Relaxed structures from a DFT study of these cases:
- the reaction MoCl5 → MoCl4* + Cl* on bare Cu(111)
- MoCl5 adsorbed on bare Cu(111)

They can include metastable forms and reference structures, such as a clean host or a free molecule. Learned potentials proposed many of the starting structures, and made any amorphous part.

A slab (Cl5Cu64Mo, net moment 2.8 μB), relaxed in r2SCAN+rVV10 with the first 32 atoms held:
70
Lattice="10.07 0 0 -5.035 8.7209 0 0 0 25" pbc="T T F"
Cu 0 1.454 6
Cu 2.518 1.454 6
Cu 5.035 1.454 6
Cu 7.552 1.454 6
Cu -1.259 3.634 6
Cu 1.259 3.634 6
Cu 3.776 3.634 6
Cu 6.294 3.634 6
Cu -2.518 5.814 6
Cu 0 5.814 6
Cu 2.518 5.814 6
Cu 5.035 5.814 6
Cu -3.776 7.994 6
Cu -1.259 7.994 6
Cu 1.259 7.994 6
Cu 3.776 7.994 6
Cu 1.259 0.727 8.056
Cu 3.776 0.727 8.056
Cu 6.294 0.727 8.056
Cu 8.811 0.727 8.056
Cu 0 2.907 8.056
Cu 2.518 2.907 8.056
Cu 5.035 2.907 8.056
Cu 7.552 2.907 8.056
Cu -1.259 5.087 8.056
Cu 1.259 5.087 8.056
Cu 3.776 5.087 8.056
Cu 6.294 5.087 8.056
Cu -2.518 7.267 8.056
Cu 0 7.267 8.056
Cu 2.518 7.267 8.056
Cu 5.035 7.267 8.056
Cu 0.011 0.014 10.076
Cu 7.534 0.014 10.076
Cu 1.243 2.18 10.107
Cu 3.772 2.182 10.075
Cu 6.3 2.181 10.108
Cu 8.807 2.157 10.147
Cu -0.002 4.368 10.096
Cu 2.507 4.37 10.103
Cu 5.036 4.37 10.103
Cu 7.546 4.367 10.094
Cu -1.263 6.539 10.093
Cu 3.771 6.504 10.112
Cu 1.262 6.556 10.135
Cu 6.278 6.555 10.138
Cu -2.533 8.717 10.101
Cu 0.006 8.717 10.101
Cu 3.771 7.984 11.98
Cu 2.538 1.473 12.101
Cu 5.002 1.474 12.101
Cu -1.265 3.645 12.131
Cu 1.243 3.633 12.115
Cu 3.769 3.607 12.099
Cu 6.298 3.636 12.114
Cu -2.5 5.817 12.129
Cu -0.031 5.818 12.134
Cu -1.265 7.994 12.11
Cu 0.001 1.477 12.2
Cu 7.54 1.479 12.198
Cu 2.502 5.805 12.201
Cu 5.035 5.804 12.208
Cu -3.76 8.021 12.19
Cu 1.234 8.022 12.186
Cl 0.49 0.234 14.263
Cl 7.01 0.264 14.263
Cl 1.985 5.484 14.453
Cl 5.461 5.46 14.468
Mo 3.736 7.181 14.474
Cl 3.727 7.492 16.76

A slab (Cl5Cu64Mo, net moment 2.8 μB), relaxed in r2SCAN+rVV10 with the first 32 atoms held:
70
Lattice="10.07 0 0 -5.035 8.7209 0 0 0 25" pbc="T T F"
Cu 0 1.454 6
Cu 2.518 1.454 6
Cu 5.035 1.454 6
Cu 7.552 1.454 6
Cu -1.259 3.634 6
Cu 1.259 3.634 6
Cu 3.776 3.634 6
Cu 6.294 3.634 6
Cu -2.518 5.814 6
Cu 0 5.814 6
Cu 2.518 5.814 6
Cu 5.035 5.814 6
Cu -3.776 7.994 6
Cu -1.259 7.994 6
Cu 1.259 7.994 6
Cu 3.776 7.994 6
Cu 1.259 0.727 8.056
Cu 3.776 0.727 8.056
Cu 6.294 0.727 8.056
Cu 8.811 0.727 8.056
Cu 0 2.907 8.056
Cu 2.518 2.907 8.056
Cu 5.035 2.907 8.056
Cu 7.552 2.907 8.056
Cu -1.259 5.087 8.056
Cu 1.259 5.087 8.056
Cu 3.776 5.087 8.056
Cu 6.294 5.087 8.056
Cu -2.518 7.267 8.056
Cu 0 7.267 8.056
Cu 2.518 7.267 8.056
Cu 5.035 7.267 8.056
Cu 10.066 0.004 10.09
Cu -1.262 2.187 10.103
Cu 1.252 2.2 10.12
Cu 3.769 2.181 10.084
Cu 6.298 2.184 10.09
Cu -0.004 4.334 10.091
Cu -2.507 4.371 10.135
Cu 2.505 4.371 10.106
Cu 5.036 4.371 10.091
Cu -3.776 6.542 10.103
Cu 3.763 6.535 10.117
Cu -1.288 6.558 10.092
Cu 1.274 6.555 10.091
Cu -2.508 8.714 10.121
Cu -0.002 8.712 10.106
Cu 2.5 8.72 10.116
Cu -0.023 5.806 11.978
Cu 0.004 1.435 12.129
Cu 2.514 1.459 12.119
Cu 5.026 1.485 12.102
Cu 7.539 1.452 12.114
Cu 3.793 3.622 12.102
Cu 6.26 3.621 12.109
Cu 5.022 5.815 12.115
Cu -3.797 8.019 12.129
Cu 3.777 8.002 12.125
Cu -1.266 3.617 12.203
Cu 1.275 3.625 12.188
Cu -2.54 5.827 12.201
Cu 2.534 5.827 12.191
Cu -1.264 8.023 12.189
Cu 1.272 8.012 12.193
Cl 1.754 4.777 14.253
Cl -0.03 7.871 14.252
Cl -1.3 3.074 14.465
Mo -0.686 5.431 14.466
Cl -3.037 6.075 14.461
Cl -0.383 5.611 16.745

A slab (Cl5Cu64Mo, net moment 2.8 μB), relaxed in r2SCAN+rVV10 with the first 32 atoms held:
70
Lattice="10.07 0 0 -5.035 8.7209 0 0 0 25" pbc="T T F"
Cu 0 1.454 6
Cu 2.518 1.454 6
Cu 5.035 1.454 6
Cu 7.552 1.454 6
Cu -1.259 3.634 6
Cu 1.259 3.634 6
Cu 3.776 3.634 6
Cu 6.294 3.634 6
Cu -2.518 5.814 6
Cu 0 5.814 6
Cu 2.518 5.814 6
Cu 5.035 5.814 6
Cu -3.776 7.994 6
Cu -1.259 7.994 6
Cu 1.259 7.994 6
Cu 3.776 7.994 6
Cu 1.259 0.727 8.056
Cu 3.776 0.727 8.056
Cu 6.294 0.727 8.056
Cu 8.811 0.727 8.056
Cu 0 2.907 8.056
Cu 2.518 2.907 8.056
Cu 5.035 2.907 8.056
Cu 7.552 2.907 8.056
Cu -1.259 5.087 8.056
Cu 1.259 5.087 8.056
Cu 3.776 5.087 8.056
Cu 6.294 5.087 8.056
Cu -2.518 7.267 8.056
Cu 0 7.267 8.056
Cu 2.518 7.267 8.056
Cu 5.035 7.267 8.056
Cu 2.504 0.004 10.103
Cu 5.03 0.004 10.075
Cu -1.26 2.185 10.093
Cu 1.251 2.179 10.094
Cu 3.768 2.193 10.106
Cu 6.289 2.196 10.101
Cu 5.027 4.345 10.076
Cu -0.01 4.363 10.095
Cu 2.535 4.376 10.147
Cu 7.532 4.364 10.135
Cu -1.266 6.535 10.102
Cu 1.262 6.536 10.108
Cu -3.748 6.563 10.112
Cu 3.755 6.551 10.076
Cu 2.524 8.718 10.101
Cu 5.025 8.709 10.136
Cu 5.04 5.825 11.982
Cu 5.027 1.425 12.101
Cu -0.018 1.478 12.131
Cu 2.507 1.468 12.113
Cu 7.549 1.459 12.109
Cu -1.252 3.616 12.132
Cu 1.245 3.634 12.13
Cu 0.001 5.811 12.116
Cu -1.24 8.013 12.099
Cu 1.225 8.013 12.101
Cu 3.753 3.621 12.198
Cu 6.276 3.608 12.188
Cu -2.509 5.816 12.2
Cu 2.49 5.814 12.2
Cu -3.774 8.012 12.207
Cu 3.739 8.005 12.187
Cl 5.078 3.769 14.259
Cl 3.307 6.856 14.261
Cl -1.975 5.553 14.452
Mo 5.744 6.202 14.475
Cl -3.71 8.557 14.468
Cl 5.46 6.028 16.758

A slab (Cl5Cu64Mo, net moment 2.8 μB), relaxed in r2SCAN+rVV10 with the first 32 atoms held:
70
Lattice="10.07 0 0 -5.035 8.7209 0 0 0 25" pbc="T T F"
Cu 0 1.454 6
Cu 2.518 1.454 6
Cu 5.035 1.454 6
Cu 7.552 1.454 6
Cu -1.259 3.634 6
Cu 1.259 3.634 6
Cu 3.776 3.634 6
Cu 6.294 3.634 6
Cu -2.518 5.814 6
Cu 0 5.814 6
Cu 2.518 5.814 6
Cu 5.035 5.814 6
Cu -3.776 7.994 6
Cu -1.259 7.994 6
Cu 1.259 7.994 6
Cu 3.776 7.994 6
Cu 1.259 0.727 8.056
Cu 3.776 0.727 8.056
Cu 6.294 0.727 8.056
Cu 8.811 0.727 8.056
Cu 0 2.907 8.056
Cu 2.518 2.907 8.056
Cu 5.035 2.907 8.056
Cu 7.552 2.907 8.056
Cu -1.259 5.087 8.056
Cu 1.259 5.087 8.056
Cu 3.776 5.087 8.056
Cu 6.294 5.087 8.056
Cu -2.518 7.267 8.056
Cu 0 7.267 8.056
Cu 2.518 7.267 8.056
Cu 5.035 7.267 8.056
Cu 5.014 0.01 10.075
Cu 7.582 0.022 10.112
Cu 1.255 2.184 10.075
Cu 3.783 2.177 10.102
Cu 6.283 2.169 10.136
Cu 8.798 2.184 10.103
Cu -0.008 4.374 10.106
Cu 2.513 4.376 10.101
Cu 5.034 4.365 10.094
Cu 7.545 4.359 10.094
Cu 1.251 6.525 10.076
Cu 3.756 6.544 10.135
Cu 6.284 6.543 10.095
Cu -1.241 6.556 10.147
Cu -2.515 8.715 10.108
Cu 5.028 8.715 10.102
Cu 1.264 8.005 11.98
Cu 0.019 1.473 12.099
Cu 2.484 1.472 12.101
Cu -1.268 3.648 12.114
Cu 1.252 3.606 12.101
Cu 3.773 3.639 12.109
Cu 6.276 3.659 12.132
Cu -2.531 5.814 12.13
Cu 5.042 5.796 12.132
Cu -3.775 7.991 12.116
Cu 4.998 1.464 12.186
Cu 7.554 1.471 12.205
Cu -0.022 5.801 12.199
Cu 2.501 5.788 12.187
Cu -1.286 7.993 12.198
Cu 3.785 7.996 12.2
Cl 4.558 0.324 14.257
Cl 1.299 5.957 14.257
Cl 7.615 2.027 14.463
Cl 4.312 7.744 14.454
Mo 1.962 8.392 14.471
Cl 1.666 8.218 16.751

A slab (Cl5Cu64Mo, net moment 2.8 μB), relaxed in r2SCAN+rVV10 with the first 32 atoms held:
70
Lattice="10.07 0 0 -5.035 8.7209 0 0 0 25" pbc="T T F"
Cu 0 1.454 6
Cu 2.518 1.454 6
Cu 5.035 1.454 6
Cu 7.552 1.454 6
Cu -1.259 3.634 6
Cu 1.259 3.634 6
Cu 3.776 3.634 6
Cu 6.294 3.634 6
Cu -2.518 5.814 6
Cu 0 5.814 6
Cu 2.518 5.814 6
Cu 5.035 5.814 6
Cu -3.776 7.994 6
Cu -1.259 7.994 6
Cu 1.259 7.994 6
Cu 3.776 7.994 6
Cu 1.259 0.727 8.056
Cu 3.776 0.727 8.056
Cu 6.294 0.727 8.056
Cu 8.811 0.727 8.056
Cu 0 2.907 8.056
Cu 2.518 2.907 8.056
Cu 5.035 2.907 8.056
Cu 7.552 2.907 8.056
Cu -1.259 5.087 8.056
Cu 1.259 5.087 8.056
Cu 3.776 5.087 8.056
Cu 6.294 5.087 8.056
Cu -2.518 7.267 8.056
Cu 0 7.267 8.056
Cu 2.518 7.267 8.056
Cu 5.035 7.267 8.056
Cu 0.007 0 10.116
Cu 7.546 0.003 10.089
Cu 1.245 2.184 10.09
Cu 3.775 2.181 10.084
Cu 6.289 2.201 10.12
Cu 8.804 2.188 10.103
Cu 7.547 4.334 10.093
Cu -0.019 4.372 10.133
Cu 2.507 4.371 10.09
Cu 5.039 4.371 10.108
Cu 1.251 6.544 10.102
Cu 3.78 6.534 10.118
Cu -1.24 6.559 10.091
Cu 6.27 6.555 10.09
Cu -2.525 8.713 10.107
Cu -0.02 8.714 10.121
Cu -2.507 5.807 11.978
Cu 7.535 1.436 12.126
Cu -0.001 1.453 12.115
Cu 2.513 1.484 12.102
Cu 5.025 1.46 12.118
Cu 1.28 3.621 12.107
Cu 3.748 3.622 12.102
Cu 2.519 5.813 12.117
Cu 1.266 8.019 12.131
Cu 3.762 8.002 12.124
Cu -1.263 3.62 12.206
Cu 6.267 3.624 12.193
Cu 0.009 5.827 12.196
Cu 5.007 5.827 12.192
Cu -3.803 8.013 12.191
Cu -1.267 8.022 12.191
Cl 5.815 4.791 14.257
Cl -2.499 7.878 14.257
Cl -1.188 3.098 14.47
Mo -1.821 5.449 14.466
Cl 0.527 6.107 14.452
Cl -2.1 5.613 16.751

A slab (Cl5Cu64Mo, net moment 2.8 μB), relaxed in r2SCAN+rVV10 with the first 32 atoms held:
70
Lattice="10.07 0 0 -5.035 8.7209 0 0 0 25" pbc="T T F"
Cu 0 1.454 6
Cu 2.518 1.454 6
Cu 5.035 1.454 6
Cu 7.552 1.454 6
Cu -1.259 3.634 6
Cu 1.259 3.634 6
Cu 3.776 3.634 6
Cu 6.294 3.634 6
Cu -2.518 5.814 6
Cu 0 5.814 6
Cu 2.518 5.814 6
Cu 5.035 5.814 6
Cu -3.776 7.994 6
Cu -1.259 7.994 6
Cu 1.259 7.994 6
Cu 3.776 7.994 6
Cu 1.259 0.727 8.056
Cu 3.776 0.727 8.056
Cu 6.294 0.727 8.056
Cu 8.811 0.727 8.056
Cu 0 2.907 8.056
Cu 2.518 2.907 8.056
Cu 5.035 2.907 8.056
Cu 7.552 2.907 8.056
Cu -1.259 5.087 8.056
Cu 1.259 5.087 8.056
Cu 3.776 5.087 8.056
Cu 6.294 5.087 8.056
Cu -2.518 7.267 8.056
Cu 0 7.267 8.056
Cu 2.518 7.267 8.056
Cu 5.035 7.267 8.056
Cu 5.014 0.007 10.076
Cu 7.58 0.021 10.109
Cu 1.255 2.183 10.076
Cu 3.782 2.177 10.101
Cu 6.278 2.174 10.129
Cu 8.799 2.186 10.1
Cu -0.008 4.374 10.108
Cu 2.514 4.377 10.102
Cu 5.036 4.363 10.097
Cu 7.544 4.356 10.1
Cu 1.252 6.523 10.074
Cu 6.285 6.543 10.092
Cu -1.242 6.556 10.146
Cu 3.755 6.55 10.141
Cu -2.516 8.717 10.107
Cu 5.027 8.716 10.102
Cu 1.265 7.998 11.978
Cu 0.02 1.473 12.1
Cu 2.483 1.472 12.103
Cu -1.261 3.648 12.12
Cu 1.253 3.608 12.102
Cu 3.773 3.639 12.109
Cu 6.274 3.659 12.148
Cu -2.531 5.814 12.129
Cu 5.04 5.8 12.127
Cu -3.778 7.986 12.112
Cu 4.999 1.454 12.179
Cu 7.55 1.472 12.175
Cu -0.018 5.802 12.198
Cu 2.508 5.785 12.193
Cu -1.29 7.99 12.196
Cu 3.785 8.005 12.214
Cl 4.463 0.387 14.256
Cl 1.309 6.086 14.257
Cl 7.462 2.215 14.401
Cl 4.253 7.968 14.482
Mo 1.888 8.544 14.458
Cl 1.602 8.412 16.742

A slab (Cl5Cu64Mo, net moment 3 μB), relaxed in r2SCAN+rVV10 with the first 32 atoms held:
70
Lattice="10.07 0 0 -5.035 8.7209 0 0 0 25" pbc="T T F"
Cu 0 1.454 6
Cu 2.518 1.454 6
Cu 5.035 1.454 6
Cu 7.552 1.454 6
Cu -1.259 3.634 6
Cu 1.259 3.634 6
Cu 3.776 3.634 6
Cu 6.294 3.634 6
Cu -2.518 5.814 6
Cu 0 5.814 6
Cu 2.518 5.814 6
Cu 5.035 5.814 6
Cu -3.776 7.994 6
Cu -1.259 7.994 6
Cu 1.259 7.994 6
Cu 3.776 7.994 6
Cu 1.259 0.727 8.056
Cu 3.776 0.727 8.056
Cu 6.294 0.727 8.056
Cu 8.811 0.727 8.056
Cu 0 2.907 8.056
Cu 2.518 2.907 8.056
Cu 5.035 2.907 8.056
Cu 7.552 2.907 8.056
Cu -1.259 5.087 8.056
Cu 1.259 5.087 8.056
Cu 3.776 5.087 8.056
Cu 6.294 5.087 8.056
Cu -2.518 7.267 8.056
Cu 0 7.267 8.056
Cu 2.518 7.267 8.056
Cu 5.035 7.267 8.056
Cu 2.516 0.001 10.083
Cu 5.046 0.002 10.12
Cu 7.541 0.004 10.122
Cu 1.262 2.18 10.084
Cu 3.79 2.187 10.129
Cu 6.295 2.159 10.063
Cu 8.789 2.193 10.144
Cu -2.498 4.37 10.063
Cu -0.009 4.368 10.122
Cu 2.519 4.365 10.129
Cu 4.988 4.387 10.075
Cu -1.255 6.53 10.12
Cu 1.258 6.541 10.093
Cu 3.774 6.537 10.129
Cu 6.295 6.525 10.129
Cu -5.034 8.718 10.084
Cu 6.262 3.652 11.915
Cu 2.502 1.434 12.128
Cu 0.003 1.451 12.126
Cu 1.243 3.592 12.098
Cu -3.767 8.017 12.128
Cu -1.29 8.012 12.101
Cu 3.804 8.029 12.098
Cu 5.041 1.44 12.181
Cu 7.554 1.46 12.206
Cu -1.263 3.629 12.206
Cu 3.762 3.613 12.221
Cu -2.503 5.815 12.182
Cu -0.004 5.811 12.159
Cu 2.533 5.805 12.151
Cu 5.045 5.836 12.221
Cu 1.259 7.999 12.159
Cl 1.289 6.523 14.006
Mo 5.8 3.92 14.316
Cl 6.418 1.531 14.377
Cl -1.893 4.581 14.376
Cl 3.465 3.295 14.537
Cl 5.173 6.254 14.537
